Relaxed crystal structures

Ta2O3(SeO4)2 (R-3m), relaxed in r2SCAN+rVV10:
{"group": "R-3m", "cell": {"a": 5.44, "c": 24.889}, "sites": [["Ta", "6c", 0, 0, 0.1246], ["Se", "6c", 0, 0, 0.3823], ["O", "6c", 0, 0, 0.3184], ["O", "9d", 0.5, 0, 0.5], ["O", "18h", 0.1619, 0.8381, 0.5923]]}

CsTaSeF4 (P4), relaxed in r2SCAN+rVV10:
{"group": "P4", "cell": {"a": 5.374, "c": 5.297}, "sites": [["Ta", "1a", 0, 0, 0.03], ["Se", "1a", 0, 0, 0.4722], ["Cs", "1b", 0.5, 0.5, 0.489], ["F", "4d", 0.2902, 0.1903, 0.9589]]}

CsTaSeF4 (P4/m), relaxed in r2SCAN+rVV10:
{"group": "P4/m", "cell": {"a": 5.415, "c": 5.049}, "sites": [["Ta", "1a", 0, 0, 0], ["Se", "1b", 0, 0, 0.5], ["Cs", "1d", 0.5, 0.5, 0.5], ["F", "4j", 0.2961, 0.1913, 0]]}

KTaSeF4 (Cmc21), relaxed in r2SCAN+rVV10:
{"group": "Cmc2_1", "cell": {"a": 6.752, "b": 8.601, "c": 9.143}, "sites": [["Ta", "4a", 0, 0.9794, 0.012], ["Se", "4a", 0, 0.84, 0.2371], ["K", "4a", 0, 0.4481, 0.2329], ["F", "4a", 0, 0.1886, 0.0771], ["F", "4a", 0, 0.8088, 0.8813], ["F", "8b", 0.2802, -0.0013, -0.0179]]}

TaSeF3 (Cmc21), relaxed in r2SCAN+rVV10:
{"group": "Cmc2_1", "cell": {"a": 4.021, "b": 9.9, "c": 9.344}, "sites": [["Ta", "4a", 0, 0.9825, 0.011], ["Se", "4a", 0, 0.8754, 0.2319], ["F", "4a", 0, 0.1668, 0.0536], ["F", "4a", 0, 0.8352, 0.8866], ["F", "4a", 0.5, -0.0064, -0.0118]]}

KTaSeF4 (Cc), relaxed in r2SCAN+rVV10:
{"group": "Cc", "cell": {"a": 5.842, "b": 14.518, "c": 6.772, "beta": 78.34}, "sites": [["Se", "4a", 0, -0.0509, 0], ["Ta", "4a", 0.8169, 0.0878, 0.1963], ["F", "4a", 0.7012, 0.1349, -0.0286], ["F", "4a", 0.6558, 0.1926, 0.3401], ["F", "4a", 0.0814, 0.167, 0.1135], ["F", "4a", 0.536, 0.0223, 0.2984], ["K", "4a", 0.4054, 0.8486, 0.2301]]}

TaSeF3 (Cc), relaxed in r2SCAN+rVV10:
{"group": "Cc", "cell": {"a": 7.023, "b": 10.359, "c": 6.745, "beta": 131.86}, "sites": [["Ta", "4a", 0, 0.1052, 0], ["Se", "4a", 0.8247, 0.9111, 0.739], ["F", "4a", 0.1141, 0.1909, 0.8549], ["F", "4a", 0.6915, 0.2183, 0.7616], ["F", "4a", 0.3195, 0.0429, 0.291]]}

CsTaSeF4 (Ama2), relaxed in r2SCAN+rVV10:
{"group": "Ama2", "cell": {"a": 7.379, "b": 10.695, "c": 8.073}, "sites": [["Cs", "4b", 0.25, 0.1973, 0], ["Ta", "4b", 0.25, 0.0988, 0.4841], ["Se", "4a", 0, 0, 0.6628], ["F", "4b", 0.25, 0.2413, 0.625], ["F", "4b", 0.25, 0.4669, 0.8276], ["F", "8c", 0.0748, 0.1823, 0.3465]]}

NaTaSeF4 (Cc), relaxed in r2SCAN+rVV10:
{"group": "Cc", "cell": {"a": 5.392, "b": 13.633, "c": 6.839, "beta": 90.42}, "sites": [["Ta", "4a", 0, 0.0943, 0], ["Se", "4a", 0.213, 0.9536, 0.8208], ["F", "4a", 0.8617, 0.146, 0.7619], ["F", "4a", 0.811, 0.1936, 0.1348], ["F", "4a", 0.2602, 0.1877, 0.9718], ["F", "4a", 0.7172, 0.0135, 0.0439], ["Na", "4a", 0.699, 0.1493, 0.4555]]}

TaSeCl3 (Cmce), relaxed in r2SCAN+rVV10:
{"group": "Cmce", "cell": {"a": 7.399, "b": 12.355, "c": 11.259}, "sites": [["Ta", "8f", 0, 0.0948, 0.1398], ["Se", "8e", 0.25, 0.1819, 0.25], ["Cl", "8d", 0.218, 0, 0], ["Cl", "8f", 0, 0.9399, 0.2527], ["Cl", "8f", 0, 0.2381, 1.007]]}

NaTaSeF4 (Pm), relaxed in r2SCAN+rVV10:
{"group": "Pm", "cell": {"a": 5.488, "b": 7.13, "c": 6.502, "beta": 104.36}, "sites": [["Na", "1a", 0, 0, 0], ["Na", "1b", 0.0301, 0.5, 0.2469], ["Ta", "1a", 0.2837, 0, 0.4905], ["Ta", "1b", 0.3503, 0.5, 0.8393], ["Se", "2c", 0.5764, 0.2512, 0.6797], ["F", "1a", 0.0789, 0, 0.6871], ["F", "1a", 0.4245, 0, 0.251], ["F", "1b", 0.0688, 0.5, 0.6009], ["F", "1b", 0.6198, 0.5, 0.0914], ["F", "2c", 0.0428, 0.1803, 0.325], ["F", "2c", 0.1741, 0.3218, 0.9777]]}
